Relaxed crystal structures

CsZnScTe3 (Cmcm), relaxed in r2SCAN+rVV10:
{"group": "Cmcm", "cell": {"a": 4.257, "b": 16.747, "c": 11.245}, "sites": [["Cs", "4c", 0, 0.2525, 0.25], ["Zn", "4c", 0, 0.539, 0.25], ["Sc", "4a", 0, 0, 0], ["Te", "4c", 0, 0.9415, 0.25], ["Te", "8f", 0, 0.3822, 0.5491]]}
